BaCdOTe (P63mc)

BaCdOTe was derived from BaCdOS (P63mc; itself a constructed crystal) by replacing S by Te.

The geometry is from r2SCAN (VASP, 520 eV cutoff) under symmetry constraints. Single-point runs followed with the hybrid HSE06 (VASP).

Computing times, on virtual CPUs of a shared Intel Xeon server
Method | k-points | One run
r2SCAN (VASP) | 7×7×2 | 5.7 min on 1 CPU
mBJ (VASP) | 7×7×2 | 4.8 min on 1 CPU
mTASK (VASP) | 7×7×2 | 4.3 min on 1 CPU
DD-RSH-CAM (VASP) | 4×4×1 | 8.4 min on 1 CPU
HSE06 (VASP) | 5×5×2 | 9.4 min on 12 CPUs
One run is the wall time to compute the 8-atom cell from scratch, at fixed geometry with those k-points, plus any analysis of its bands, orbitals and charges, which differs between methods. One run of DD-RSH-CAM (VASP) leaves out the run for its permittivity. Semilocal runs correct the energies, forces and stresses of HSE06 (VASP) for a coarse k-mesh, and a single run's time leaves them out.

Spin-orbit coupling is left out of the properties listed below, though the crystal holds Te. For the thermal conductivity, force constants were fitted to randomly displaced supercells, with k-meshes of their own, for the phonons' Boltzmann equation with three-phonon, four-phonon and isotope scattering. The crystal is perfect, ordered and at its 0 K volume, and conduction and scattering by electrons are left out. With r2SCAN or PBEsol, half of about 90 measured crystals came within a fifth and nine in ten within a factor of 2, not counting the softest and most anharmonic, for which no value is given. Where no program gave Born charges under r2SCAN, PBEsol's were used, which in eleven tests changed a value by up to 4%. A random alloy can conduct several times less than an ordered one, and tens of times less if its masses differ widely. A learned potential lacks long-range dipole forces, and is typically 10 to 25% from DFT. The HSE06 k-mesh is coarse, which can put its gap about 0.05 eV off.

data_BaCdOTe
_symmetry_space_group_name_H-M 'P63mc'
_symmetry_Int_Tables_number 186
_cell_length_a 4.454
_cell_length_b 4.454
_cell_length_c 13.255
_cell_angle_alpha 90
_cell_angle_beta 90
_cell_angle_gamma 120
loop_
_atom_site_label
_atom_site_fract_x
_atom_site_fract_y
_atom_site_fract_z
O1 0 0 0.0591
Te1 0.3333 0.6667 0.3094
Cd1 0 0 0.2209
Ba1 0.3333 0.6667 0.0154

Method | Band gap (eV) | Formation energy (eV/atom) | Volume per atom (Å³) | Mean lattice thermal conductivity at 300 K (W/(m K))
r2SCAN | 2.11 | −1.763 | 28.46 | 2.63
HSE06 | 2.50 | n/a | n/a | n/a

In r2SCAN the gap is direct; the valence edge is mainly Te p; the conduction edge is mainly Cd s and Te s. mTASK in the program VASP disagrees on the band gap, giving 3.30 eV. The machine-learned potential PET-OMAD-S+D3(BJ) disagrees on the volume per atom, giving 26.31 Å³.

At 0 K, r2SCAN finds no imaginary vibration at the zone centre.